Relaxed surfaces of GeMg5Cu4 (P321)

Miller indices refer to the conventional cell with roughly a = 5.2 Å, c = 21.4 Å. A slab's termination, or an adsorbate's site, needn't be the most stable one. Unless it was free, the lattice is the bulk crystal's, which may come from another functional.

A (0001) slab with Cl added as an adsorbate (1 Cl, 36 Cu, 9 Ge and 45 Mg atoms), relaxed in r2SCAN with the first 45 atoms held:
91
Lattice="0 8.8628 0 -7.6754 4.4314 0 0 0 33.1735" pbc="T T F"
Mg -0.875 1.481 5.815
Mg -3.403 2.933 5.815
Mg -5.956 4.449 5.815
Mg -0.839 4.449 5.815
Mg -3.433 5.912 5.815
Mg -5.962 7.365 5.815
Mg -0.845 7.365 5.815
Mg -3.397 8.88 5.815
Mg -5.992 10.344 5.815
Mg 0 0 8.419
Mg -5.117 2.954 8.425
Mg 0 2.954 8.425
Mg -2.558 4.431 8.419
Mg -2.558 7.386 8.425
Mg -5.117 8.863 8.419
Mg -2.558 1.477 9.249
Mg -5.117 5.909 9.249
Mg 0 5.909 9.249
Cu -0.012 1.504 10.689
Cu -6.367 3.689 10.689
Cu -3.855 3.67 10.689
Cu -1.25 3.689 10.689
Cu -2.57 5.935 10.689
Cu -6.414 8.101 10.689
Cu -3.809 8.121 10.689
Cu -1.297 8.101 10.689
Cu -5.128 10.367 10.689
Mg -2.558 1.477 12.18
Mg -5.117 5.909 12.18
Mg 0 5.909 12.18
Ge 0 0 12.65
Ge -2.558 4.431 12.65
Ge -5.117 8.863 12.65
Mg -5.117 2.954 13.135
Mg 0 2.954 13.135
Mg -2.558 7.386 13.135
Cu -1.311 0.761 14.628
Cu -2.562 2.915 14.628
Cu -6.361 5.187 14.628
Cu -3.87 5.192 14.628
Cu -1.244 5.187 14.628
Cu -5.12 7.347 14.628
Cu -0.003 7.347 14.628
Cu -6.428 9.624 14.628
Cu -3.802 9.618 14.628
Mg -5.114 2.957 16.11
Mg -0.002 2.955 16.117
Mg -2.56 7.382 16.11
Ge -7.67 4.432 16.603
Ge -2.563 4.434 16.603
Ge -5.115 8.858 16.603
Mg -2.556 1.477 17.073
Mg -5.116 5.908 17.083
Mg -7.674 10.338 17.073
Cu 0 1.524 18.573
Cu -6.355 3.674 18.569
Cu -3.871 3.67 18.57
Cu -1.25 3.677 18.585
Cu -2.557 5.949 18.57
Cu -6.436 8.1 18.573
Cu -3.8 8.099 18.569
Cu -1.31 8.094 18.56
Cu -5.108 10.382 18.56
Mg -2.553 1.493 20.057
Mg -5.114 5.907 20.089
Mg -0.011 5.896 20.057
Ge -7.66 4.446 20.538
Ge -5.122 8.843 20.538
Ge -2.568 4.437 20.564
Mg -0.008 2.959 21.034
Mg -2.556 7.387 20.969
Mg -5.116 11.814 20.969
Cu -1.303 0.764 22.462
Cu -6.36 5.163 22.547
Cu -5.093 7.358 22.547
Cu -0.007 7.36 22.464
Cu -6.43 9.609 22.462
Cu -3.819 9.621 22.464
Cu -2.576 2.942 22.55
Cu -3.853 5.179 22.578
Cu -1.277 5.191 22.55
Mg -2.543 7.414 23.819
Mg -5.133 11.79 23.818
Mg -0.007 2.958 23.932
Mg -5.127 8.904 24.761
Mg -0.04 8.851 24.761
Mg -2.56 10.311 24.773
Mg -7.651 10.356 24.773
Mg -2.548 4.426 24.888
Mg -5.146 5.925 24.852
Cl -3.877 5.191 26.746

A (0001) slab with Cl added as an adsorbate (1 Cl, 36 Cu, 9 Ge and 45 Mg atoms), relaxed in r2SCAN with the first 45 atoms held:
91
Lattice="0 8.8628 0 -7.6754 4.4314 0 0 0 33.1735" pbc="T T F"
Mg 0 0 5.873
Mg -2.558 1.477 5.873
Mg -2.558 4.431 5.873
Mg -5.117 5.909 5.873
Mg 0 5.909 5.873
Mg -5.117 8.863 5.873
Mg -5.117 2.954 6.75
Mg 0 2.954 6.75
Mg -2.558 7.386 6.75
Cu -1.303 0.753 8.163
Cu -2.559 2.927 8.163
Cu -6.372 5.183 8.163
Cu -3.861 5.184 8.163
Cu -1.255 5.183 8.163
Cu -5.117 7.358 8.163
Cu 0 7.358 8.163
Cu -6.42 9.616 8.163
Cu -3.814 9.615 8.163
Mg -5.117 2.954 9.647
Mg 0 2.954 9.647
Mg -2.558 7.386 9.647
Ge 0 0 10.117
Ge -2.558 4.431 10.117
Ge -5.117 8.863 10.117
Mg -2.558 1.477 10.603
Mg -5.117 5.909 10.603
Mg 0 5.909 10.603
Cu -0.003 1.516 12.095
Cu -6.361 3.676 12.095
Cu -3.87 3.67 12.095
Cu -1.244 3.676 12.095
Cu -2.562 5.948 12.095
Cu -6.428 8.102 12.095
Cu -3.802 8.108 12.095
Cu -1.311 8.102 12.095
Cu -5.12 10.379 12.095
Mg -2.558 1.477 13.587
Mg -5.117 5.909 13.587
Mg 0 5.909 13.587
Ge 0 0 14.07
Ge -2.558 4.431 14.07
Ge -5.117 8.863 14.07
Mg -5.117 2.954 14.554
Mg 0 2.954 14.554
Mg -2.558 7.386 14.554
Cu -1.312 0.764 16.045
Cu -2.561 2.911 16.037
Cu -6.358 5.186 16.045
Cu -3.874 5.194 16.037
Cu -1.24 5.189 16.037
Cu -5.119 7.341 16.036
Cu -0.005 7.344 16.045
Cu -6.434 9.625 16.036
Cu -3.798 9.623 16.036
Mg -0.002 2.941 17.529
Mg -5.128 2.963 17.529
Mg -2.546 7.391 17.529
Ge 0 0 18.026
Ge -2.558 4.431 17.998
Ge -5.117 8.863 17.995
Mg -2.561 1.478 18.477
Mg -5.115 5.91 18.477
Mg 0 5.906 18.477
Cu -6.416 8.092 19.943
Cu -3.8 8.123 19.943
Cu -5.135 10.374 19.943
Cu -0.016 1.486 20.013
Cu -6.38 3.703 20.013
Cu -3.858 3.681 19.953
Cu -1.258 3.681 19.953
Cu -2.559 5.933 19.953
Cu -1.279 8.106 20.013
Mg -5.123 5.917 21.387
Mg -7.665 10.341 21.387
Mg -2.563 10.33 21.387
Mg -5.098 2.976 22.234
Mg -0.028 2.96 22.234
Mg -2.558 4.431 22.219
Mg -2.549 7.358 22.234
Mg -5.117 8.863 22.155
Mg 0 0 22.416
Mg -5.927 7.343 24.655
Mg -3.396 8.921 24.655
Mg -6.028 10.324 24.655
Mg -3.391 2.929 24.809
Mg -0.842 4.462 24.809
Mg -3.443 5.903 24.809
Mg -0.867 1.518 25.09
Mg -5.927 4.424 25.09
Mg -0.881 7.353 25.09
Cl 0 0 26.927

A (0001) slab with Cl added as an adsorbate (1 Cl, 36 Cu, 9 Ge and 45 Mg atoms), relaxed in r2SCAN with the first 45 atoms held:
91
Lattice="0 8.8628 0 -7.6754 4.4314 0 0 0 33.1735" pbc="T T F"
Mg -0.875 1.481 5.815
Mg -3.403 2.933 5.815
Mg -5.956 4.449 5.815
Mg -0.839 4.449 5.815
Mg -3.433 5.912 5.815
Mg -5.962 7.365 5.815
Mg -0.845 7.365 5.815
Mg -3.397 8.88 5.815
Mg -5.992 10.344 5.815
Mg 0 0 8.419
Mg -5.117 2.954 8.425
Mg 0 2.954 8.425
Mg -2.558 4.431 8.419
Mg -2.558 7.386 8.425
Mg -5.117 8.863 8.419
Mg -2.558 1.477 9.249
Mg -5.117 5.909 9.249
Mg 0 5.909 9.249
Cu -0.012 1.504 10.689
Cu -6.367 3.689 10.689
Cu -3.855 3.67 10.689
Cu -1.25 3.689 10.689
Cu -2.57 5.935 10.689
Cu -6.414 8.101 10.689
Cu -3.809 8.121 10.689
Cu -1.297 8.101 10.689
Cu -5.128 10.367 10.689
Mg -2.558 1.477 12.18
Mg -5.117 5.909 12.18
Mg 0 5.909 12.18
Ge 0 0 12.65
Ge -2.558 4.431 12.65
Ge -5.117 8.863 12.65
Mg -5.117 2.954 13.135
Mg 0 2.954 13.135
Mg -2.558 7.386 13.135
Cu -1.311 0.761 14.628
Cu -2.562 2.915 14.628
Cu -6.361 5.187 14.628
Cu -3.87 5.192 14.628
Cu -1.244 5.187 14.628
Cu -5.12 7.347 14.628
Cu -0.003 7.347 14.628
Cu -6.428 9.624 14.628
Cu -3.802 9.618 14.628
Mg -5.117 2.956 16.112
Mg -7.674 7.385 16.112
Mg -2.56 7.385 16.112
Ge -7.671 4.434 16.602
Ge -2.563 4.434 16.602
Ge -5.117 8.857 16.602
Mg -2.558 1.477 17.07
Mg -5.117 5.909 17.083
Mg 0 5.909 17.07
Cu -6.357 3.673 18.569
Cu -3.876 3.672 18.568
Cu -1.245 3.674 18.569
Cu -7.674 5.952 18.568
Cu -2.561 5.952 18.569
Cu -6.433 8.1 18.569
Cu -3.801 8.101 18.568
Cu -1.312 8.104 18.569
Cu -5.118 10.379 18.569
Mg -2.558 1.477 20.049
Mg 0 5.909 20.049
Mg -5.117 5.909 20.09
Ge -7.656 4.442 20.547
Ge -2.578 4.443 20.547
Ge -5.117 8.841 20.547
Mg -0.006 2.958 20.987
Mg -2.552 7.389 20.987
Mg -5.117 11.81 20.987
Cu -1.304 0.754 22.482
Cu -2.56 2.925 22.482
Cu -1.254 5.186 22.482
Cu -6.422 9.615 22.482
Cu -3.812 9.615 22.482
Cu -7.674 11.788 22.482
Cu -6.382 5.178 22.554
Cu -3.851 5.178 22.554
Cu -5.117 7.37 22.554
Mg -0.02 2.966 23.855
Mg -2.539 7.397 23.855
Mg -5.117 11.794 23.855
Mg -2.558 1.477 24.79
Mg -2.525 4.412 24.795
Mg -5.117 5.909 24.76
Mg 0 5.909 24.79
Mg -0.034 8.843 24.795
Mg -5.117 8.902 24.795
Cl -5.117 5.909 27.023

A (0001) slab with OH added as an adsorbate (36 Cu, 9 Ge, 1 H, 45 Mg and 1 O atoms), relaxed in r2SCAN with the first 45 atoms held:
92
Lattice="0 8.8628 0 -7.6754 4.4314 0 0 0 33.1735" pbc="T T F"
Mg -0.875 1.481 5.815
Mg -3.403 2.933 5.815
Mg -5.956 4.449 5.815
Mg -0.839 4.449 5.815
Mg -3.433 5.912 5.815
Mg -5.962 7.365 5.815
Mg -0.845 7.365 5.815
Mg -3.397 8.88 5.815
Mg -5.992 10.344 5.815
Mg 0 0 8.419
Mg -5.117 2.954 8.425
Mg 0 2.954 8.425
Mg -2.558 4.431 8.419
Mg -2.558 7.386 8.425
Mg -5.117 8.863 8.419
Mg -2.558 1.477 9.249
Mg -5.117 5.909 9.249
Mg 0 5.909 9.249
Cu -0.012 1.504 10.689
Cu -6.367 3.689 10.689
Cu -3.855 3.67 10.689
Cu -1.25 3.689 10.689
Cu -2.57 5.935 10.689
Cu -6.414 8.101 10.689
Cu -3.809 8.121 10.689
Cu -1.297 8.101 10.689
Cu -5.128 10.367 10.689
Mg -2.558 1.477 12.18
Mg -5.117 5.909 12.18
Mg 0 5.909 12.18
Ge 0 0 12.65
Ge -2.558 4.431 12.65
Ge -5.117 8.863 12.65
Mg -5.117 2.954 13.135
Mg 0 2.954 13.135
Mg -2.558 7.386 13.135
Cu -1.311 0.761 14.628
Cu -2.562 2.915 14.628
Cu -6.361 5.187 14.628
Cu -3.87 5.192 14.628
Cu -1.244 5.187 14.628
Cu -5.12 7.347 14.628
Cu -0.003 7.347 14.628
Cu -6.428 9.624 14.628
Cu -3.802 9.618 14.628
Mg -5.117 2.955 16.111
Mg -0.004 2.955 16.113
Mg -2.56 7.386 16.114
Ge -0.005 0.006 16.602
Ge -2.563 4.429 16.599
Ge -5.122 8.862 16.602
Mg -5.119 5.913 17.072
Mg -0.002 5.908 17.074
Mg -2.563 10.341 17.076
Cu -0.002 1.525 18.57
Cu -6.363 3.674 18.567
Cu -3.88 3.674 18.561
Cu -1.243 3.675 18.57
Cu -2.564 5.952 18.564
Cu -6.442 8.107 18.565
Cu -3.801 8.106 18.574
Cu -1.323 8.109 18.566
Cu -5.12 10.382 18.571
Mg -5.12 5.917 20.063
Mg -0.006 5.9 20.056
Mg -2.563 10.337 20.06
Ge -0.007 0.014 20.534
Ge -2.572 4.453 20.533
Ge -5.123 8.847 20.543
Mg -0.015 2.955 21.042
Mg -2.546 7.384 21.016
Mg -5.128 11.819 20.978
Cu -7.661 11.78 22.442
Cu -1.282 0.776 22.525
Cu -2.575 2.93 22.465
Cu -6.375 5.196 22.498
Cu -3.862 5.168 22.515
Cu -1.256 5.161 22.525
Cu -5.083 7.359 22.507
Cu -6.423 9.59 22.501
Cu -3.815 9.624 22.506
Mg -5.105 2.953 23.852
Mg -2.54 7.38 23.922
Mg -0.033 2.948 23.98
Mg -7.628 10.385 24.743
Mg -7.622 13.237 24.732
Mg -2.549 4.441 24.8
Mg -5.114 5.903 24.809
Mg -5.112 8.857 24.802
Mg -2.551 10.315 24.787
O -1.482 2.941 25.618
H -1.115 2.936 26.508

A (0001) slab with OH added as an adsorbate (36 Cu, 9 Ge, 1 H, 45 Mg and 1 O atoms), relaxed in r2SCAN with the first 45 atoms held:
92
Lattice="0 8.8628 0 -7.6754 4.4314 0 0 0 33.1735" pbc="T T F"
Mg -0.875 1.481 5.815
Mg -3.403 2.933 5.815
Mg -5.956 4.449 5.815
Mg -0.839 4.449 5.815
Mg -3.433 5.912 5.815
Mg -5.962 7.365 5.815
Mg -0.845 7.365 5.815
Mg -3.397 8.88 5.815
Mg -5.992 10.344 5.815
Mg 0 0 8.419
Mg -5.117 2.954 8.425
Mg 0 2.954 8.425
Mg -2.558 4.431 8.419
Mg -2.558 7.386 8.425
Mg -5.117 8.863 8.419
Mg -2.558 1.477 9.249
Mg -5.117 5.909 9.249
Mg 0 5.909 9.249
Cu -0.012 1.504 10.689
Cu -6.367 3.689 10.689
Cu -3.855 3.67 10.689
Cu -1.25 3.689 10.689
Cu -2.57 5.935 10.689
Cu -6.414 8.101 10.689
Cu -3.809 8.121 10.689
Cu -1.297 8.101 10.689
Cu -5.128 10.367 10.689
Mg -2.558 1.477 12.18
Mg -5.117 5.909 12.18
Mg 0 5.909 12.18
Ge 0 0 12.65
Ge -2.558 4.431 12.65
Ge -5.117 8.863 12.65
Mg -5.117 2.954 13.135
Mg 0 2.954 13.135
Mg -2.558 7.386 13.135
Cu -1.311 0.761 14.628
Cu -2.562 2.915 14.628
Cu -6.361 5.187 14.628
Cu -3.87 5.192 14.628
Cu -1.244 5.187 14.628
Cu -5.12 7.347 14.628
Cu -0.003 7.347 14.628
Cu -6.428 9.624 14.628
Cu -3.802 9.618 14.628
Mg -5.114 2.956 16.11
Mg 0 2.954 16.117
Mg -2.559 7.382 16.11
Ge -7.672 4.431 16.601
Ge -2.563 4.433 16.602
Ge -5.115 8.858 16.601
Mg -2.556 1.476 17.073
Mg -5.116 5.907 17.081
Mg -7.674 10.338 17.074
Cu -6.357 3.673 18.569
Cu -3.871 3.668 18.567
Cu -1.246 3.674 18.578
Cu -2.556 5.949 18.567
Cu -7.671 5.954 18.572
Cu -6.433 8.097 18.571
Cu -3.799 8.102 18.567
Cu -1.311 8.096 18.559
Cu -5.11 10.38 18.56
Mg -2.549 1.49 20.057
Mg -5.116 5.907 20.08
Mg -0.008 5.896 20.056
Ge -7.666 4.447 20.538
Ge -5.121 8.842 20.538
Ge -2.556 4.428 20.554
Mg -0.003 2.961 21.032
Mg -2.556 7.384 20.967
Mg -5.115 11.813 20.962
Cu -1.294 0.775 22.468
Cu -6.354 5.163 22.548
Cu -3.855 5.178 22.536
Cu -5.083 7.356 22.548
Cu -0.006 7.36 22.465
Cu -6.43 9.607 22.46
Cu -3.813 9.621 22.465
Cu -2.578 2.946 22.553
Cu -1.283 5.195 22.552
Mg -2.54 7.419 23.819
Mg -5.133 11.788 23.812
Mg -0.002 2.96 23.936
Mg -5.126 8.908 24.755
Mg -0.035 8.852 24.766
Mg -2.559 10.313 24.777
Mg -7.644 10.357 24.766
Mg -2.554 4.434 24.887
Mg -5.134 5.922 24.859
O -3.788 5.302 26.11
H -3.664 5.542 27.029

A (0001) slab with OH added as an adsorbate (36 Cu, 9 Ge, 1 H, 45 Mg and 1 O atoms), relaxed in r2SCAN with the first 45 atoms held:
92
Lattice="0 8.8628 0 -7.6754 4.4314 0 0 0 33.1735" pbc="T T F"
Mg 0 0 5.873
Mg -2.558 1.477 5.873
Mg -2.558 4.431 5.873
Mg -5.117 5.909 5.873
Mg 0 5.909 5.873
Mg -5.117 8.863 5.873
Mg -5.117 2.954 6.75
Mg 0 2.954 6.75
Mg -2.558 7.386 6.75
Cu -1.303 0.753 8.163
Cu -2.559 2.927 8.163
Cu -6.372 5.183 8.163
Cu -3.861 5.184 8.163
Cu -1.255 5.183 8.163
Cu -5.117 7.358 8.163
Cu 0 7.358 8.163
Cu -6.42 9.616 8.163
Cu -3.814 9.615 8.163
Mg -5.117 2.954 9.647
Mg 0 2.954 9.647
Mg -2.558 7.386 9.647
Ge 0 0 10.117
Ge -2.558 4.431 10.117
Ge -5.117 8.863 10.117
Mg -2.558 1.477 10.603
Mg -5.117 5.909 10.603
Mg 0 5.909 10.603
Cu -0.003 1.516 12.095
Cu -6.361 3.676 12.095
Cu -3.87 3.67 12.095
Cu -1.244 3.676 12.095
Cu -2.562 5.948 12.095
Cu -6.428 8.102 12.095
Cu -3.802 8.108 12.095
Cu -1.311 8.102 12.095
Cu -5.12 10.379 12.095
Mg -2.558 1.477 13.587
Mg -5.117 5.909 13.587
Mg 0 5.909 13.587
Ge 0 0 14.07
Ge -2.558 4.431 14.07
Ge -5.117 8.863 14.07
Mg -5.117 2.954 14.554
Mg 0 2.954 14.554
Mg -2.558 7.386 14.554
Cu -1.315 0.762 16.041
Cu -2.561 2.91 16.041
Cu -6.359 5.188 16.042
Cu -3.872 5.192 16.042
Cu -1.24 5.188 16.042
Cu -5.119 7.344 16.042
Cu -0.002 7.342 16.041
Cu -6.431 9.625 16.041
Cu -3.798 9.62 16.04
Mg -5.117 2.955 17.529
Mg -7.674 7.384 17.529
Mg -2.557 7.382 17.529
Ge -2.557 4.429 18.014
Ge -5.117 8.863 18.012
Ge 0.001 8.861 18.014
Mg -5.116 5.908 18.485
Mg -7.673 10.338 18.49
Mg -2.559 10.337 18.492
Cu -0.009 1.499 19.974
Cu -6.365 3.691 19.975
Cu -3.852 3.672 19.976
Cu -1.248 3.682 19.959
Cu -2.572 5.933 19.976
Cu -6.411 8.097 19.972
Cu -3.812 8.119 19.972
Cu -1.299 8.097 19.958
Cu -5.123 10.369 19.956
Mg -2.559 1.479 21.436
Mg -5.116 5.905 21.398
Mg -0.001 5.91 21.431
Mg -5.117 2.954 22.23
Mg -2.557 4.431 22.235
Mg -7.671 7.388 22.228
Mg -2.556 7.384 22.229
Mg -5.122 8.862 22.227
Mg -0.002 8.857 22.233
Mg -0.926 1.496 24.721
Mg -3.388 8.933 24.717
Mg -3.392 2.914 24.755
Mg -5.997 4.419 24.811
Mg -3.387 5.931 24.814
Mg -6.001 7.436 24.835
Mg -0.852 4.461 24.862
Mg -0.86 7.392 24.904
Mg -5.997 10.357 24.855
O -5.125 5.92 25.847
H -5.118 5.906 26.811

A (0001) slab (36 Cu, 9 Ge and 45 Mg atoms), relaxed in r2SCAN with the first 45 atoms held:
90
Lattice="0 8.8628 0 -7.6754 4.4314 0 0 0 33.1735" pbc="T T F"
Mg -0.875 1.481 5.815
Mg -3.403 2.933 5.815
Mg -5.956 4.449 5.815
Mg -0.839 4.449 5.815
Mg -3.433 5.912 5.815
Mg -5.962 7.365 5.815
Mg -0.845 7.365 5.815
Mg -3.397 8.88 5.815
Mg -5.992 10.344 5.815
Mg 0 0 8.419
Mg -5.117 2.954 8.425
Mg 0 2.954 8.425
Mg -2.558 4.431 8.419
Mg -2.558 7.386 8.425
Mg -5.117 8.863 8.419
Mg -2.558 1.477 9.249
Mg -5.117 5.909 9.249
Mg 0 5.909 9.249
Cu -0.012 1.504 10.689
Cu -6.367 3.689 10.689
Cu -3.855 3.67 10.689
Cu -1.25 3.689 10.689
Cu -2.57 5.935 10.689
Cu -6.414 8.101 10.689
Cu -3.809 8.121 10.689
Cu -1.297 8.101 10.689
Cu -5.128 10.367 10.689
Mg -2.558 1.477 12.18
Mg -5.117 5.909 12.18
Mg 0 5.909 12.18
Ge 0 0 12.65
Ge -2.558 4.431 12.65
Ge -5.117 8.863 12.65
Mg -5.117 2.954 13.135
Mg 0 2.954 13.135
Mg -2.558 7.386 13.135
Cu -1.311 0.761 14.628
Cu -2.562 2.915 14.628
Cu -6.361 5.187 14.628
Cu -3.87 5.192 14.628
Cu -1.244 5.187 14.628
Cu -5.12 7.347 14.628
Cu -0.003 7.347 14.628
Cu -6.428 9.624 14.628
Cu -3.802 9.618 14.628
Mg -5.117 2.954 16.109
Mg 0 2.954 16.11
Mg -2.559 7.385 16.11
Ge 0 0 16.601
Ge -2.558 4.431 16.601
Ge -5.117 8.862 16.601
Mg -2.559 1.477 17.071
Mg -5.117 5.908 17.071
Mg 0 5.908 17.071
Cu -0.001 1.52 18.568
Cu -6.359 3.671 18.566
Cu -3.875 3.67 18.567
Cu -1.242 3.67 18.568
Cu -2.559 5.951 18.567
Cu -6.433 8.1 18.568
Cu -3.8 8.102 18.567
Cu -1.316 8.101 18.567
Cu -5.118 10.382 18.566
Mg -2.558 1.477 20.057
Mg -5.116 5.908 20.057
Mg 0 5.907 20.057
Ge 0.001 -0.001 20.536
Ge -2.558 4.43 20.536
Ge -5.116 8.862 20.536
Mg -5.116 2.954 21.004
Mg 0.001 2.953 21.007
Mg -2.557 7.385 21.006
Cu -2.556 2.927 22.492
Cu -6.372 5.184 22.488
Cu -3.858 5.184 22.489
Cu -1.256 5.182 22.487
Cu -5.117 7.36 22.49
Cu -0.001 7.359 22.488
Cu -6.417 9.612 22.488
Cu -3.813 9.612 22.488
Cu -1.302 9.612 22.487
Mg -5.114 2.953 23.896
Mg -7.674 7.385 23.9
Mg -2.557 7.385 23.898
Mg -2.556 1.475 24.777
Mg -7.673 4.43 24.772
Mg -2.556 4.431 24.775
Mg -5.115 5.908 24.778
Mg -5.115 8.862 24.775
Mg -7.673 10.339 24.775
